Relaxed point defects in Te2CaSn (Cmcm)

Each is one defect in a periodic cell, named by the atoms that it adds and removes. Nearby atoms may have rearranged, and its site needn't be the most stable one. Unless it was free, the lattice is the bulk crystal's, which may come from another functional.

One interstitial H atom (Ca12HSn12Te24, charge +1), relaxed in r2SCAN+rVV10:
49
Lattice="4.4461 0 -9.0426 8.8923 0 9.0426 2.2231 -12.7968 0" pbc="T T T"
H 6.656 -12.572 -8.801
Te 6.636 -11.07 -7.878
Ca 6.633 -7.939 -7.949
Te 4.436 -8.058 -5.668
Te 8.837 -8.078 -5.669
Sn 8.963 -11.127 -5.642
Ca 4.44 -4.788 -5.641
Te 4.469 -1.704 -5.647
Te 6.662 -11.097 -3.39
Te 11.085 -11.057 -3.365
Ca 6.638 -8.017 -3.388
Ca 11.067 -7.972 -3.386
Te 6.669 -4.8 -3.389
Sn 6.697 -1.761 -3.386
Sn 2.316 -1.701 -3.408
Sn 4.573 -11.04 -1.179
Sn 13.184 -10.991 -1.172
Sn 8.866 -11.062 -1.133
Te 4.421 -8.015 -1.125
Te 8.858 -8.022 -1.122
Te 13.294 -7.975 -1.128
Ca 4.454 -4.787 -1.122
Ca 8.884 -4.79 -1.122
Te 4.485 -1.712 -1.112
Te 8.887 -1.706 -1.111
Ca 6.637 -8.012 1.139
Ca 11.075 -8.001 1.145
Te 2.229 -4.789 1.141
Te 6.67 -4.788 1.146
Te 11.106 -4.788 1.145
Te 6.645 -11.098 1.155
Te 11.07 -11.078 1.152
Sn 11.066 -1.773 1.178
Sn 2.391 -1.75 1.186
Sn 6.711 -1.746 1.153
Sn 8.929 -11.037 3.437
Te 8.854 -7.999 3.407
Ca 4.449 -4.819 3.402
Ca 8.887 -4.77 3.415
Te 4.474 -1.732 3.422
Te 8.894 -1.689 3.433
Sn 13.194 -11.115 3.475
Ca 11.089 -7.975 5.647
Te 11.053 -11.056 5.7
Te 6.67 -4.752 5.674
Te 11.114 -4.747 5.672
Sn 6.712 -1.706 5.721
Ca 8.885 -4.737 7.936
Te 8.895 -1.633 7.976

One interstitial H atom (Ca12HSn12Te24, charge -1), relaxed in r2SCAN+rVV10:
49
Lattice="4.4461 0 -9.0426 8.8923 0 9.0426 2.2231 -12.7968 0" pbc="T T T"
Ca 6.637 -7.921 -7.961
Te 7.084 -11 -7.882
Sn 5.1 -11.205 -5.65
Te 4.472 -8.045 -5.651
Te 8.645 -7.658 -5.672
Ca 4.333 -4.819 -5.66
Te 4.14 -1.704 -5.662
Ca 11.041 -8.199 -3.609
Sn 6.143 -1.508 -3.454
Te 7.086 -11.008 -3.437
Ca 6.672 -7.907 -3.354
Te 6.505 -4.635 -3.374
Te 11.633 -11.292 -3.284
Sn 5.118 -11.315 -1.21
Te 13.353 -8.051 -1.196
Te 4.131 -1.727 -1.195
Sn 9.499 -11.234 -1.094
Te 4.531 -8.051 -1.084
Te 8.952 -8.117 -1.115
Ca 8.77 -4.918 -1.138
Ca 4.32 -4.84 -1.118
Te 8.587 -1.828 -1.104
Sn 13.966 -11.16 -1.036
Te 7.124 -11.263 0.996
Te 11.486 -11.09 1.122
Ca 11.169 -7.997 1.108
Te 6.539 -4.837 1.126
Te 10.974 -4.746 1.138
Te 2.062 -4.648 1.099
Sn 1.703 -1.556 1.084
Sn 10.566 -1.594 1.085
Sn 6.25 -1.756 1.167
Ca 6.612 -8.189 1.355
Sn 5.334 -11.065 3.406
H 6.345 -9.49 3.431
Te 9.015 -8.043 3.399
Ca 8.743 -4.854 3.389
Ca 4.303 -4.693 3.398
Te 4.204 -1.66 3.397
Te 8.567 -1.733 3.377
Sn 9.488 -11.216 3.463
Te 6.541 -4.843 5.648
Te 10.973 -4.765 5.644
Sn 6.146 -1.69 5.638
Te 11.479 -11.074 5.651
Ca 11.197 -8.008 5.679
Sn 10.676 -1.689 5.687
Ca 8.735 -4.822 7.904
Te 8.601 -1.703 7.92
